Relaxed structures: Fm-3m Ag(111) on I-42m Zr3GeO8(001)

10 cells of Ag(111) on 3 of Zr3GeO8(001), with [1-21] along [100]; the film is strained by +4.1% and +0.2% in the plane and −1.5% along its normal. The learned potential PET-MAD placed the film on the substrate, for up to three pairs of terminations. DFT then relaxed up to 6 Å on each side of the interface, with the rest of the substrate held and the rest of the film rigid, and the same atoms of each slab alone.

The interface (Ag50Ge12O96Zr36), relaxed in r2SCAN+rVV10:
194
Lattice="5.0088 0 0 0 15.0265 0 0 0 44.8" pbc="T T F"
O 1.334 1.342 6.57
O 3.663 3.671 6.569
O 1.334 6.351 6.57
O 3.663 8.68 6.569
O 1.334 11.36 6.57
O 3.663 13.689 6.569
Ge 2.499 2.505 7.275
Ge 2.499 7.514 7.275
Ge 2.499 12.523 7.275
Zr 5.003 0.002 7.506
Zr 5.003 5.011 7.506
Zr 5.003 10.02 7.506
O 3.58 1.425 8.237
O 1.418 3.585 8.238
O 3.58 6.434 8.237
O 1.418 8.594 8.238
O 3.58 11.442 8.237
O 1.418 13.602 8.238
O 0.961 0.966 9.172
O 4.038 4.044 9.171
O 0.961 5.975 9.172
O 4.038 9.053 9.171
O 0.961 10.984 9.172
O 4.038 14.062 9.171
Zr 2.501 0.003 10.062
Zr 5.007 2.507 10.061
Zr 2.501 5.012 10.062
Zr 5.007 7.516 10.061
Zr 2.501 10.021 10.062
Zr 5.007 12.525 10.061
O 3.478 1.532 10.992
O 1.53 3.48 10.991
O 3.478 6.541 10.992
O 1.53 8.489 10.991
O 3.478 11.55 10.992
O 1.53 13.497 10.991
O 1.069 1.069 11.754
O 3.94 3.94 11.754
O 1.069 6.078 11.754
O 3.94 8.949 11.754
O 1.069 11.087 11.754
O 3.94 13.957 11.754
Ge 0 0 12.691
Zr 2.504 2.504 12.691
Ge 0 5.009 12.691
Zr 2.504 7.513 12.691
Ge 0 10.018 12.691
Zr 2.504 12.522 12.691
O 3.94 1.069 13.628
O 1.069 3.94 13.628
O 3.94 6.078 13.628
O 1.069 8.949 13.628
O 3.94 11.087 13.628
O 1.069 13.957 13.628
O 1.519 1.519 14.353
O 3.49 3.49 14.353
O 1.519 6.528 14.353
O 3.49 8.499 14.353
O 1.519 11.537 14.353
O 3.49 13.508 14.353
Zr 2.504 0 15.305
Zr 0 2.504 15.305
Zr 2.504 5.009 15.305
Zr 0 7.513 15.305
Zr 2.504 10.018 15.305
Zr 0 12.522 15.305
O 4.023 0.986 16.256
O 0.986 4.023 16.256
O 4.023 5.994 16.256
O 0.986 9.032 16.256
O 4.023 11.003 16.256
O 0.986 14.041 16.256
O 1.435 1.435 16.981
O 3.573 3.573 16.981
O 1.435 6.444 16.981
O 3.573 8.582 16.981
O 1.435 11.453 16.981
O 3.573 13.591 16.981
Zr 0 0 17.918
Ge 2.504 2.504 17.918
Zr 0 5.009 17.918
Ge 2.504 7.513 17.918
Zr 0 10.018 17.918
Ge 2.504 12.522 17.918
O 3.573 1.435 18.855
O 1.435 3.573 18.855
O 3.573 6.444 18.855
O 1.435 8.582 18.855
O 3.573 11.453 18.855
O 1.435 13.591 18.855
O 0.986 0.986 19.58
O 4.023 4.023 19.58
O 0.986 5.994 19.58
O 4.023 9.032 19.58
O 0.986 11.003 19.58
O 4.023 14.041 19.58
Zr 2.504 0 20.532
Zr 0 2.504 20.532
Zr 2.504 5.009 20.532
Zr 0 7.513 20.532
Zr 2.504 10.018 20.532
Zr 0 12.522 20.532
O 3.49 1.519 21.478
O 1.522 3.487 21.477
O 3.49 6.527 21.479
O 1.525 8.494 21.475
O 3.488 11.538 21.476
O 1.522 13.505 21.478
O 1.08 1.074 22.221
O 3.932 3.93 22.221
O 1.078 6.084 22.23
O 3.937 8.935 22.227
O 1.076 11.096 22.226
O 3.934 13.947 22.229
Ge 5.004 5.008 23.136
Ge 0.002 10.015 23.137
Ge 0.007 15.023 23.136
Zr 2.506 2.502 23.152
Zr 2.506 7.511 23.159
Zr 2.505 12.52 23.159
O 3.946 1.073 24.049
O 1.066 3.931 24.049
O 1.089 8.951 24.044
O 3.925 11.081 24.045
O 3.93 6.077 24.053
O 1.079 13.952 24.052
O 1.52 1.506 24.864
O 3.491 3.497 24.863
O 1.509 6.522 24.886
O 3.504 8.488 24.882
O 1.51 11.542 24.88
O 3.501 13.51 24.884
Zr 0.001 2.501 25.734
Zr 2.507 10.015 25.741
Zr 2.511 0 25.765
Zr 2.5 5.003 25.763
Zr 5.006 7.498 25.787
Zr 0.006 12.533 25.781
O 3.872 1.159 26.692
O 1.136 3.848 26.69
O 3.896 6.09 26.704
O 1.114 8.916 26.674
O 3.895 11.122 26.674
O 1.113 13.939 26.703
Ag 1.29 0.271 29.048
Ag 3.783 1.782 29.028
Ag 1.294 3.274 29.027
Ag 3.79 4.787 29.041
Ag 1.289 9.281 29.031
Ag 3.789 10.802 29.033
Ag 1.293 6.304 29.072
Ag 3.791 7.794 29.057
Ag 1.29 12.289 29.053
Ag 3.784 13.78 29.072
Ag 3.027 0.281 31.333
Ag 0.525 1.784 31.307
Ag 3.036 3.284 31.308
Ag 0.527 4.78 31.334
Ag 3.032 6.282 31.347
Ag 0.52 7.797 31.339
Ag 3.025 9.304 31.314
Ag 0.524 10.789 31.316
Ag 3.03 12.291 31.344
Ag 0.524 13.803 31.346
Ag 4.764 0.279 33.633
Ag 2.259 1.782 33.633
Ag 4.764 3.284 33.633
Ag 2.259 4.787 33.633
Ag 4.764 6.29 33.633
Ag 2.259 7.792 33.633
Ag 4.764 9.295 33.633
Ag 2.259 10.797 33.633
Ag 4.764 12.3 33.633
Ag 2.259 13.803 33.633
Ag 1.466 0.28 35.932
Ag 3.97 1.782 35.932
Ag 1.466 3.285 35.932
Ag 3.97 4.788 35.932
Ag 1.466 6.29 35.932
Ag 3.97 7.793 35.932
Ag 1.466 9.296 35.932
Ag 3.97 10.798 35.932
Ag 1.466 12.301 35.932
Ag 3.97 13.804 35.932
Ag 3.172 0.281 38.243
Ag 0.667 1.783 38.243
Ag 3.172 3.286 38.243
Ag 0.667 4.789 38.243
Ag 3.172 6.291 38.243
Ag 0.667 7.794 38.243
Ag 3.172 9.297 38.243
Ag 0.667 10.799 38.243
Ag 3.172 12.302 38.243
Ag 0.667 13.805 38.243

The strained slab of Fm-3m Ag(111) alone (Ag50), relaxed in r2SCAN+rVV10:
50
Lattice="5.0088 0 0 0 15.0265 0 0 0 22.4" pbc="T T F"
Ag 1.291 0.273 6.616
Ag 3.795 1.776 6.616
Ag 1.291 3.279 6.616
Ag 3.795 4.781 6.616
Ag 1.291 6.284 6.616
Ag 3.795 7.786 6.616
Ag 1.291 9.289 6.616
Ag 3.795 10.791 6.616
Ag 1.291 12.295 6.616
Ag 3.795 13.797 6.616
Ag 3.018 0.273 8.904
Ag 0.514 1.776 8.904
Ag 3.018 3.278 8.904
Ag 0.513 4.781 8.904
Ag 3.018 6.284 8.904
Ag 0.513 7.786 8.904
Ag 3.018 9.289 8.904
Ag 0.514 10.791 8.904
Ag 3.018 12.294 8.904
Ag 0.514 13.797 8.904
Ag 4.74 0.273 11.204
Ag 2.236 1.776 11.204
Ag 4.74 3.278 11.204
Ag 2.236 4.781 11.204
Ag 4.74 6.284 11.204
Ag 2.236 7.786 11.204
Ag 4.74 9.289 11.204
Ag 2.236 10.791 11.204
Ag 4.74 12.294 11.204
Ag 2.236 13.797 11.204
Ag 1.442 0.274 13.504
Ag 3.947 1.776 13.504
Ag 1.442 3.279 13.504
Ag 3.947 4.782 13.504
Ag 1.442 6.284 13.504
Ag 3.947 7.787 13.504
Ag 1.442 9.29 13.504
Ag 3.947 10.792 13.504
Ag 1.442 12.295 13.504
Ag 3.947 13.798 13.504
Ag 3.148 0.275 15.815
Ag 0.643 1.777 15.815
Ag 3.148 3.28 15.815
Ag 0.643 4.783 15.815
Ag 3.148 6.285 15.815
Ag 0.643 7.788 15.815
Ag 3.148 9.291 15.815
Ag 0.643 10.793 15.815
Ag 3.148 12.296 15.815
Ag 0.643 13.799 15.815

The interface (Ag50Ge12O96Zr36), relaxed in r2SCAN+rVV10:
194
Lattice="5.0088 0 0 0 15.0265 0 0 0 44.8" pbc="T T F"
O 1.163 1.177 6.563
O 3.839 3.853 6.564
O 1.163 6.186 6.563
O 3.839 8.861 6.564
O 1.163 11.195 6.563
O 3.839 13.87 6.564
Zr 2.498 0.009 7.521
Zr 5.004 2.514 7.521
Zr 2.498 5.018 7.521
Zr 5.004 7.523 7.521
Zr 2.498 10.027 7.521
Zr 5.004 12.532 7.521
O 3.505 1.508 8.413
O 1.502 3.511 8.412
O 3.505 6.516 8.413
O 1.502 8.52 8.412
O 3.505 11.525 8.413
O 1.502 13.529 8.412
O 1.074 1.077 9.239
O 3.936 3.934 9.238
O 1.074 6.085 9.239
O 3.936 8.943 9.238
O 1.074 11.094 9.239
O 3.936 13.952 9.238
Ge 0 0 10.149
Zr 2.503 2.506 10.125
Ge 0 5.009 10.149
Zr 2.503 7.514 10.125
Ge 0 10.018 10.149
Zr 2.503 12.523 10.125
O 3.93 1.078 11.061
O 1.079 3.932 11.062
O 3.93 6.087 11.061
O 1.079 8.941 11.062
O 3.93 11.096 11.061
O 1.079 13.95 11.062
O 1.519 1.519 11.805
O 3.49 3.49 11.805
O 1.519 6.528 11.805
O 3.49 8.499 11.805
O 1.519 11.537 11.805
O 3.49 13.508 11.805
Zr 2.504 0 12.756
Zr 0 2.504 12.756
Zr 2.504 5.009 12.756
Zr 0 7.513 12.756
Zr 2.504 10.018 12.756
Zr 0 12.522 12.756
O 4.023 0.986 13.708
O 0.986 4.023 13.708
O 4.023 5.994 13.708
O 0.986 9.032 13.708
O 4.023 11.003 13.708
O 0.986 14.041 13.708
O 1.435 1.435 14.433
O 3.573 3.573 14.433
O 1.435 6.444 14.433
O 3.573 8.582 14.433
O 1.435 11.453 14.433
O 3.573 13.591 14.433
Zr 0 0 15.37
Ge 2.504 2.504 15.37
Zr 0 5.009 15.37
Ge 2.504 7.513 15.37
Zr 0 10.018 15.37
Ge 2.504 12.522 15.37
O 3.573 1.435 16.307
O 1.435 3.573 16.307
O 3.573 6.444 16.307
O 1.435 8.582 16.307
O 3.573 11.453 16.307
O 1.435 13.591 16.307
O 0.986 0.986 17.032
O 4.023 4.023 17.032
O 0.986 5.994 17.032
O 4.023 9.032 17.032
O 0.986 11.003 17.032
O 4.023 14.041 17.032
Zr 2.504 0 17.984
Zr 0 2.504 17.984
Zr 2.504 5.009 17.984
Zr 0 7.513 17.984
Zr 2.504 10.018 17.984
Zr 0 12.522 17.984
O 3.49 1.519 18.935
O 1.519 3.49 18.935
O 3.49 6.528 18.935
O 1.519 8.499 18.935
O 3.49 11.537 18.935
O 1.519 13.508 18.935
O 1.069 1.069 19.66
O 3.94 3.94 19.66
O 1.069 6.078 19.66
O 3.94 8.949 19.66
O 1.069 11.087 19.66
O 3.94 13.957 19.66
Ge 0 0 20.597
Zr 2.504 2.504 20.597
Ge 0 5.009 20.597
Zr 2.504 7.513 20.597
Ge 0 10.018 20.597
Zr 2.504 12.522 20.597
O 3.937 1.072 21.513
O 1.069 3.937 21.517
O 3.938 6.08 21.516
O 1.071 8.946 21.515
O 3.94 11.089 21.519
O 1.073 13.955 21.512
O 1.522 1.527 22.288
O 3.478 3.486 22.294
O 1.522 6.536 22.288
O 3.482 8.495 22.288
O 1.525 11.546 22.294
O 3.482 13.504 22.288
Zr 0.006 2.511 23.217
Zr 2.493 5.005 23.224
Zr 0.004 7.518 23.219
Zr 2.504 10.013 23.222
Zr 0.002 12.525 23.219
Zr 2.498 15.021 23.218
O 4.002 1.009 24.111
O 0.929 4.072 24.118
O 3.993 6.02 24.122
O 0.943 9.079 24.112
O 4.004 11.027 24.129
O 0.93 14.091 24.102
O 1.376 1.466 25.017
O 3.536 3.638 25.03
O 1.37 6.462 25.004
O 3.549 8.654 25.005
O 1.374 11.484 25.029
O 3.535 13.655 25.018
Zr 4.967 0.041 25.778
Zr 4.961 5.041 25.802
Zr 4.976 10.064 25.803
Ge 2.464 7.554 25.924
Ge 2.458 2.546 25.977
Ge 2.464 12.564 25.978
O 3.614 1.382 26.678
O 1.296 3.678 26.714
O 3.605 6.427 26.678
O 1.321 8.682 26.677
O 3.625 11.434 26.716
O 1.308 13.73 26.68
Ag 3.744 0.787 29.018
Ag 1.218 5.304 29.025
Ag 3.744 6.792 29.041
Ag 1.223 8.33 29.044
Ag 3.757 9.817 29.02
Ag 1.225 14.334 29.019
Ag 1.228 2.296 29.058
Ag 3.749 3.824 29.06
Ag 1.224 11.294 29.061
Ag 3.742 12.822 29.053
Ag 0.47 0.789 31.308
Ag 2.976 2.296 31.321
Ag 0.472 3.801 31.344
Ag 2.969 5.309 31.334
Ag 0.477 6.808 31.312
Ag 2.976 8.305 31.302
Ag 0.462 9.806 31.337
Ag 2.974 11.315 31.334
Ag 0.479 12.82 31.331
Ag 2.978 14.319 31.308
Ag 2.205 0.795 33.627
Ag 4.709 2.297 33.627
Ag 2.205 3.8 33.627
Ag 4.709 5.303 33.627
Ag 2.205 6.805 33.627
Ag 4.709 8.308 33.627
Ag 2.205 9.811 33.627
Ag 4.709 11.313 33.627
Ag 2.205 12.816 33.627
Ag 4.709 14.318 33.627
Ag 3.916 0.795 35.927
Ag 1.411 2.298 35.927
Ag 3.916 3.801 35.927
Ag 1.411 5.303 35.927
Ag 3.916 6.806 35.927
Ag 1.411 8.309 35.927
Ag 3.916 9.811 35.927
Ag 1.411 11.314 35.927
Ag 3.916 12.817 35.927
Ag 1.411 14.319 35.927
Ag 0.613 0.796 38.238
Ag 3.117 2.299 38.238
Ag 0.613 3.802 38.238
Ag 3.117 5.304 38.238
Ag 0.613 6.807 38.238
Ag 3.117 8.31 38.238
Ag 0.613 9.812 38.238
Ag 3.117 11.315 38.238
Ag 0.613 12.818 38.238
Ag 3.117 14.32 38.238
